Relaxed surfaces of BiLi3 (Fm-3m)

Miller indices refer to the conventional cell with roughly a = 6.6 Å. A slab's termination, or an adsorbate's site, needn't be the most stable one. Unless it was free, the lattice is the bulk crystal's, which may come from another functional.

A (111) slab (8 Bi and 24 Li atoms), relaxed in r2SCAN+rVV10:
32
Lattice="4.5389 0 0 0 7.8616 0 0 0 29.2839" pbc="T T F"
Li 0 2.464 7.434
Li 0 5.296 7.905
Li 2.269 0.94 7.95
Bi 2.269 3.729 8.587
Bi 0 7.808 8.98
Li 2.269 6.353 9.583
Li 0 2.602 9.974
Li 2.269 1.08 10.668
Li 0 5.359 10.921
Li 2.269 3.828 11.619
Li 0 0.035 11.862
Bi 2.269 6.479 12.646
Bi 0 2.65 12.773
Li 2.269 1.246 13.616
Li 0 5.287 13.747
Li 2.269 3.88 14.482
Li 0 0.051 14.802
Li 2.269 6.505 15.537
Li 0 2.685 15.668
Bi 2.269 1.28 16.511
Bi 0 5.313 16.637
Li 2.269 3.896 17.422
Li 0 0.103 17.665
Li 2.269 6.434 18.363
Li 0 2.851 18.616
Li 2.269 1.328 19.31
Li 0 5.44 19.701
Bi 2.269 3.985 20.304
Bi 0 0.202 20.697
Li 0 2.991 21.333
Li 2.269 6.496 21.379
Li 2.269 1.467 21.849

A (331) slab (14 Bi and 42 Li atoms), relaxed in r2SCAN+rVV10:
56
Lattice="9.0778 0 0 2.2694 9.8923 0 0 0 24.7683" pbc="T T F"
Li 2.116 1.372 7.222
Li 6.984 1.37 7.241
Li 4.557 2.898 7.54
Bi 2.283 9.601 7.638
Bi 4.547 0.041 7.838
Li 4.62 8.391 7.946
Li 9.018 8.403 7.971
Li 2.297 6.841 8.745
Li 9.081 5.028 8.834
Li 6.796 6.834 8.939
Bi 2.301 3.639 9.16
Bi 6.789 3.65 9.237
Li 9.088 2.04 9.315
Li 4.544 5.089 9.299
Li 2.229 0.479 9.871
Li 6.856 0.519 9.886
Li 4.54 2.038 9.96
Li 2.26 8.9 10.342
Li 6.83 8.969 10.576
Bi 9.083 7.239 10.715
Bi 4.55 7.311 10.843
Li 2.276 5.64 11.207
Li 9.084 4.018 11.408
Li 6.812 5.709 11.376
Li 4.544 4.131 11.913
Li 2.295 2.54 11.99
Li 6.787 2.573 12.053
Bi 9.071 1.053 12.188
Bi 4.546 1.03 12.581
Li 9.099 9.401 12.716
Li 4.514 9.435 12.778
Li 2.264 7.844 12.855
Li 9.074 6.266 13.393
Li 6.802 7.956 13.36
Li 4.532 6.335 13.561
Bi 2.258 4.664 13.925
Bi 6.804 4.736 14.053
Li 9.056 3.006 14.193
Li 4.549 3.075 14.426
Li 9.077 0.045 14.808
Li 2.31 1.603 14.898
Li 6.761 1.564 14.882
Li 4.529 0.043 15.453
Li 2.264 6.886 15.469
Bi 9.097 8.325 15.531
Bi 4.507 8.336 15.608
Li 9.09 5.141 15.83
Li 6.805 6.947 15.934
Li 4.512 5.134 16.024
Li 2.189 3.584 16.822
Li 6.868 3.571 16.797
Bi 9.07 2.042 16.93
Bi 4.526 2.374 17.13
Li 2.251 9.077 17.229
Li 2.423 0.71 17.546
Li 6.632 0.712 17.527

A (110) slab (7 Bi and 21 Li atoms), relaxed in r2SCAN+rVV10:
28
Lattice="4.5389 0 0 0 6.419 0 0 0 28.0767" pbc="T T F"
Li 2.269 1.442 6.766
Li 2.269 4.977 6.766
Bi 0 0 6.93
Li 0 3.209 7.266
Li 2.269 0 9.103
Bi 2.269 3.209 9.179
Li 0 1.536 9.364
Li 0 4.883 9.364
Li 2.269 1.58 11.619
Li 2.269 4.839 11.619
Bi 0 0 11.711
Li 0 3.209 11.712
Li 2.269 0 14.038
Li 0 1.602 14.038
Bi 2.269 3.209 14.038
Li 0 4.817 14.038
Bi 0 0 16.366
Li 0 3.209 16.364
Li 2.269 1.58 16.458
Li 2.269 4.839 16.458
Li 0 1.536 18.713
Li 0 4.883 18.713
Bi 2.269 3.209 18.897
Li 2.269 0 18.973
Li 0 3.209 20.81
Bi 0 0 21.147
Li 2.269 1.442 21.311
Li 2.269 4.977 21.311

A (111) slab (12 Bi and 36 Li atoms), relaxed in r2SCAN+rVV10 with the first 14 atoms held:
48
Lattice="4.5389 0 0 0 7.8616 0 0 0 36.6959" pbc="T T F"
Li 0 2.621 15.568
Li 2.269 6.551 15.568
Bi 2.269 1.31 16.495
Bi 0 5.241 16.495
Li 0 0 17.421
Li 2.269 3.931 17.421
Li 0 2.621 18.348
Li 2.269 6.551 18.348
Li 2.269 1.31 19.274
Li 0 5.241 19.274
Bi 0 0 20.201
Bi 2.269 3.931 20.201
Li 0 2.621 21.127
Li 2.269 6.551 21.127
Li 0 2.519 7.359
Li 0 5.353 7.813
Li 2.269 1.014 7.906
Bi 2.269 3.792 8.54
Bi 0 7.857 8.889
Li 2.269 6.421 9.52
Li 0 2.627 9.897
Li 2.269 1.144 10.636
Li 0 5.36 10.794
Li 2.269 3.868 11.596
Li 0 0.038 11.746
Bi 2.269 6.515 12.602
Bi 0 2.643 12.685
Li 2.269 1.289 13.576
Li 0 5.256 13.631
Li 2.269 3.928 14.497
Li 0 0.003 14.581
Li 2.269 1.307 22.115
Li 0 5.244 22.199
Li 0 0.021 23.12
Li 2.269 3.916 23.064
Bi 2.269 6.529 24.011
Bi 0 2.657 24.094
Li 2.269 1.272 24.95
Li 0 5.304 25.1
Li 2.269 3.812 25.902
Li 0 0.167 26.06
Li 2.269 6.544 26.799
Li 0 2.751 27.176
Bi 2.269 1.315 27.807
Bi 0 5.38 28.156
Li 0 0.297 28.79
Li 2.269 3.819 28.883
Li 2.269 6.652 29.337
